Relaxed crystal structures

PbBiO2F (P3m1), relaxed in rev-vdW-DF2:
{"group": "P3m1", "cell": {"a": 3.976, "c": 6.26}, "sites": [["Pb", "1a", 0, 0, 0], ["Bi", "1b", "1/3", "2/3", 0.4732], ["O", "1a", 0, 0, 0.3898], ["O", "1b", "1/3", "2/3", 0.126], ["F", "1c", "2/3", "1/3", 0.7007]]}

BiOF (P4/nmm), relaxed in rev-vdW-DF2:
{"group": "P4/nmm", "origin": 2, "cell": {"a": 3.769, "c": 6.197}, "sites": [["Bi", "2c", 0.25, 0.25, 0.21], ["O", "2a", 0.75, 0.25, 0], ["F", "2c", 0.25, 0.25, 0.6477]]}

PbO (Pbcm), relaxed in rev-vdW-DF2:
{"group": "Pbcm", "cell": {"a": 5.975, "b": 5.552, "c": 4.789}, "sites": [["Pb", "4d", 0.2287, -0.0108, 0.25], ["O", "4d", -0.1374, 0.0894, 0.25]]}

PbO (Cmce), relaxed in rev-vdW-DF2:
{"group": "Cmce", "cell": {"a": 4.779, "b": 13.515, "c": 5.555}, "sites": [["Pb", "8f", 0, 0.149, -0.0104], ["O", "8f", 0, 0.3109, 0.0895]]}

PbO (P4/nmm), relaxed in rev-vdW-DF2:
{"group": "P4/nmm", "origin": 2, "cell": {"a": 4.034, "c": 5.09}, "sites": [["Pb", "2c", 0.25, 0.25, 0.2338], ["O", "2a", 0.75, 0.25, 0]]}

Pb3BiO4F (P4mm), relaxed in rev-vdW-DF2:
{"group": "P4mm", "cell": {"a": 5.691, "c": 5.553}, "sites": [["Bi", "1a", 0, 0, 0.787], ["Pb", "1b", 0.5, 0.5, 0.7383], ["Pb", "2c", 0.5, 0, 0.1914], ["O", "4d", 0.2544, 0.2544, -0.0409], ["F", "1a", 0, 0, 0.3359]]}

PbO (I4/mmm), relaxed in rev-vdW-DF2:
{"group": "I4/mmm", "cell": {"a": 4.006, "c": 13.632}, "sites": [["Pb", "4e", 0, 0, 0.1615], ["O", "4d", 0, 0.5, 0.25]]}

PbO (Cmcm), relaxed in rev-vdW-DF2:
{"group": "Cmcm", "cell": {"a": 3.761, "b": 11.719, "c": 4.291}, "sites": [["Pb", "4c", 0, 0.1486, 0.25], ["O", "4c", 0, 0.7626, 0.25]]}

PbO (Cmce), relaxed in r2SCAN+rVV10:
{"group": "Cmce", "cell": {"a": 4.71, "b": 13.534, "c": 5.513}, "sites": [["Pb", "8f", 0, 0.1494, -0.0101], ["O", "8f", 0, 0.3087, 0.0922]]}

SnO (P21/c), relaxed in rev-vdW-DF2:
{"group": "P2_1/c", "cell": {"a": 5.642, "b": 4.937, "c": 5.908, "beta": 102.05}, "sites": [["Sn", "4e", 0.7566, 0.0017, 0.7805], ["O", "4e", 0.8918, 0.3197, 0.6103]]}
